Relaxed structures: SbIn2As3

One point defect at a time was put into SbIn2As3: Sb-on-As antisite (next to 3 In and 3 Sb); Sb vacancy; In-on-Sb antisite. The perfect cell has 24 atoms. Its lattice was held, and the atoms relaxed.

SbIn2As3 (P-6m2), relaxed in LDA (VASP):
{"group": "P-6m2", "cell": {"a": 3.887, "c": 10.506}, "sites": [["As", "1e", "2/3", "1/3", 0], ["As", "2g", 0, 0, 0.3247], ["In", "2h", "1/3", "2/3", 0.1593], ["Sb", "1d", "1/3", "2/3", 0.5]]}

A neutral Sb-on-As antisite (next to 3 In and 3 Sb) in SbIn2As3 (P-6m2), 24-atom cell, relaxed in LDA (VASP):
{"group": "P3m1", "cell": {"a": 7.774, "c": 10.506}, "sites": [["As", "1a", 0, 0, 0.3244], ["As", "1b", "1/3", "2/3", 0.0111], ["As", "3d", 0.002, 0.501, 0.6737], ["As", "3d", 0.3347, 0.1673, 0.9982], ["As", "3d", 0.502, 0.0039, 0.3223], ["In", "1c", "2/3", "1/3", 0.1529], ["In", "1c", "2/3", "1/3", 0.837], ["In", "3d", 0.1625, 0.325, 0.1613], ["In", "3d", 0.1743, 0.3487, 0.8472], ["Sb", "1a", 0, 0, 0.6782], ["Sb", "1c", "2/3", "1/3", 0.4955], ["Sb", "3d", 0.1729, 0.3458, 0.4976]]}

A neutral Sb vacancy in SbIn2As3 (P-6m2), 24-atom cell, relaxed in LDA (VASP):
{"group": "P-6m2", "cell": {"a": 7.774, "c": 10.506}, "sites": [["As", "1e", "2/3", "1/3", 0], ["As", "2h", "1/3", "2/3", 0.3205], ["As", "3j", 0.1637, 0.3273, 0], ["As", "6n", 0.337, 0.1685, 0.3245], ["In", "2g", 0, 0, 0.1743], ["In", "6n", 0.5044, 0.0089, 0.1616], ["Sb", "3k", 0.5008, 0.0016, 0.5]]}

A neutral In-on-Sb antisite in SbIn2As3 (P-6m2), 24-atom cell, relaxed in LDA (VASP):
{"group": "P-6m2", "cell": {"a": 7.774, "c": 10.506}, "sites": [["As", "1e", "2/3", "1/3", 0], ["As", "2h", "1/3", "2/3", 0.3244], ["As", "3j", 0.1678, 0.3356, 0], ["As", "6n", 0.3307, 0.1653, 0.3267], ["In", "1b", 0, 0, 0.5], ["In", "2g", 0, 0, 0.159], ["In", "6n", 0.5017, 0.0034, 0.1612], ["Sb", "3k", 0.5012, 0.0023, 0.5]]}
